Relaxed structures: Cmcm InPO4(011) on Fm-3m SrO(100)

1 cell of InPO4(011) on 4 of SrO(100), with [100] along [001]; the film is strained by −1.4% and −3.4% in the plane and +2.4% along its normal. The learned potential PET-MAD placed the film on the substrate, for up to three pairs of terminations. DFT then relaxed up to 6 Å on each side of the interface, with the rest of the substrate held and the rest of the film rigid, and the same atoms of each slab alone.

The interface (14 In, 84 O, 14 P and 28 Sr atoms), relaxed in r2SCAN+rVV10:
140
Lattice="3.6408 3.6408 0 -7.2816 7.2816 0 0 0 50.4" pbc="T T F"
Sr 0 0 7.298
Sr -3.641 3.641 7.298
Sr 0 3.641 7.298
Sr -3.641 7.282 7.298
O -1.822 5.457 7.369
O 1.819 5.457 7.369
O -5.462 9.098 7.369
O -1.821 9.098 7.369
O -0.001 0.001 9.849
Sr -1.82 1.822 9.848
Sr 1.821 1.822 9.848
O -3.642 3.642 9.849
O -0.001 3.642 9.849
Sr -5.461 5.463 9.848
Sr -1.82 5.463 9.848
O -3.642 7.283 9.849
Sr 0 0 12.429
O -1.82 1.82 12.429
O 1.82 1.82 12.429
Sr -3.641 3.641 12.429
Sr 0 3.641 12.429
O -5.461 5.461 12.429
O -1.82 5.461 12.429
Sr -3.641 7.282 12.429
O 0 0 15.004
Sr -1.82 1.82 15.004
Sr 1.82 1.82 15.004
O -3.641 3.641 15.004
O 0 3.641 15.004
Sr -5.461 5.461 15.004
Sr -1.82 5.461 15.004
O -3.641 7.282 15.004
Sr 0 0 17.578
O -1.82 1.82 17.578
O 1.82 1.82 17.578
Sr -3.641 3.641 17.578
Sr 0 3.641 17.578
O -5.461 5.461 17.578
O -1.82 5.461 17.578
Sr -3.641 7.282 17.578
Sr 1.805 1.823 20.144
Sr -1.818 5.465 20.108
Sr 1.801 5.468 20.131
O -3.642 10.912 20.141
O -3.644 3.655 20.216
O -0.046 3.673 20.166
O -3.617 7.251 20.199
Sr -1.817 9.093 20.163
O 1.82 5.424 22.46
O -1.816 9.082 22.553
Sr 3.612 3.637 22.684
O -5.472 9.087 22.677
Sr 0.061 3.539 22.805
Sr -3.719 7.346 22.773
Sr -3.629 3.665 22.908
O -1.951 5.681 23.425
O -1.7 3.361 24.805
O 0.503 4.923 24.938
O -0.647 1.075 25.062
P -1.88 1.984 25.43
In -1.505 5.398 25.448
O -5.467 6.25 25.441
O -0.839 7.571 25.518
P -4.698 5.197 26.313
In -6.483 7.739 26.345
O -3.323 5.875 26.698
O -2.022 2.179 26.934
O 0.678 2.389 27.415
O -0.902 4.928 27.583
O -4.671 8.284 27.588
O -1.827 8.624 27.611
O 2.987 3.493 27.782
P 2.041 2.339 28.16
In -3.084 7.195 28.523
In -1.119 1.895 28.691
P -0.855 5.062 29.073
O 1.746 2.375 29.629
O 0.554 5.455 29.635
O -1.85 6.054 29.658
O -1.174 3.693 29.784
O -4.679 6.933 30.086
O -2.808 8.795 30.137
O -4.024 4.561 30.241
O -0.373 0.863 30.332
P -5.056 5.554 30.722
In -2.792 3.291 31.268
In -4.608 8.747 31.27
P -0.531 1.022 31.821
O -5.211 5.717 32.211
O -1.538 2.039 32.312
O 0.846 1.427 32.425
O 2.736 3.285 32.435
O -2.502 4.872 32.746
O -0.751 6.644 32.744
O -0.133 4.246 32.868
O -3.728 7.853 32.975
P -1.13 5.269 33.362
In 1.134 3.005 33.909
In -4.323 4.821 33.91
P -3.886 8.019 34.462
O -1.285 5.431 34.852
O -4.894 9.035 34.953
O -4.26 6.64 35.075
O -2.51 8.423 35.065
O -0.466 2.718 35.385
O 1.424 4.587 35.386
O 0.153 0.32 35.508
O -3.443 3.927 35.615
P -0.844 1.343 36.003
In -5.862 6.361 36.549
In -0.397 4.536 36.551
P -3.601 4.093 37.102
O -1 1.505 37.492
O -4.612 5.106 37.597
O -2.227 4.495 37.729
O -0.361 6.36 37.734
O -5.562 7.953 37.983
O -3.802 9.705 37.999
O 0.501 3.638 38.212
O -3.178 7.314 38.191
P -4.198 8.338 38.622
In -0.07 0.581 39.162
In -1.958 6.095 39.294
P 0.334 3.814 39.692
O -4.409 8.531 40.095
O -0.672 4.801 40.236
O -0.027 2.431 40.301
O 1.714 4.204 40.288
O -3.479 5.758 40.868
O -6.601 7.082 40.917
O -1.623 7.609 40.884
O -2.882 3.372 41.222
P -3.945 4.444 41.625
In -1.528 2.046 41.745
In -3.604 7.734 41.863
P -6.652 7.139 42.448
O -0.442 0.916 42.956
O -5.301 7.563 42.996
O -3.413 9.424 43.005
O -4.141 4.664 43.063

The strained slab of Cmcm InPO4(011) alone (14 In, 56 O and 14 P atoms), relaxed in r2SCAN+rVV10:
84
Lattice="3.6408 3.6408 0 -7.2816 7.2816 0 0 0 32" pbc="T T F"
O -1.797 3.724 6.835
O 0.562 5.205 6.884
O -0.6 1.499 7.067
P -1.878 2.32 7.442
O -5.525 6.219 7.605
O -1.022 7.522 7.679
In -1.266 5.425 7.834
In -6.657 7.734 8.269
P -4.742 5.173 8.466
O -3.322 5.792 8.798
O -2.055 2.467 8.971
O 0.577 2.244 9.537
O -4.683 8.267 9.616
O 2.784 3.507 9.716
O -0.724 4.852 9.762
O -1.812 8.631 9.805
P 1.976 2.274 10.204
In -3.139 7.206 10.618
In -1.236 1.839 10.731
P -0.854 5.015 11.246
O 1.782 2.369 11.684
O -1.875 6.029 11.709
O 0.533 5.402 11.841
O -1.222 3.644 11.892
O -4.705 6.938 12.184
O -2.836 8.79 12.25
O -4.052 4.565 12.347
O -0.404 0.891 12.424
P -5.084 5.562 12.824
In -2.821 3.298 13.37
In -4.637 8.755 13.372
P -0.559 1.03 13.923
O -5.24 5.724 14.313
O -1.567 2.046 14.414
O 0.817 1.434 14.527
O 2.707 3.292 14.537
O -2.53 4.88 14.848
O -0.78 6.652 14.846
O -0.161 4.253 14.97
O -3.757 7.861 15.077
P -1.158 5.276 15.464
In 1.106 3.013 16.011
In -4.352 4.828 16.012
P -3.915 8.026 16.564
O -1.314 5.439 16.953
O -4.922 9.043 17.055
O -4.289 6.647 17.177
O -2.539 8.43 17.167
O -0.494 2.726 17.487
O 1.396 4.594 17.488
O 0.124 0.327 17.61
O -3.472 3.935 17.717
P -0.873 1.35 18.105
In -0.426 4.543 18.652
In -5.891 6.368 18.651
P -3.63 4.1 19.204
O -1.029 1.513 19.594
O -4.641 5.113 19.699
O -2.255 4.502 19.831
O -0.389 6.368 19.837
O -5.591 7.96 20.085
O -3.831 9.713 20.101
O 0.472 3.645 20.314
O -3.207 7.322 20.293
P -4.227 8.346 20.724
In -0.099 0.588 21.264
In -1.987 6.103 21.395
P 0.305 3.822 21.794
O -4.438 8.539 22.197
O -0.7 4.808 22.338
O -0.056 2.438 22.403
O 1.685 4.211 22.39
O -3.507 5.766 22.971
O -6.63 7.089 23.018
O -1.652 7.617 22.986
O -2.911 3.379 23.324
P -3.973 4.452 23.727
In -1.557 2.054 23.847
In -3.632 7.741 23.965
P -6.681 7.146 24.55
O -0.471 0.924 25.058
O -5.329 7.57 25.098
O -3.442 9.432 25.107
O -4.17 4.671 25.165
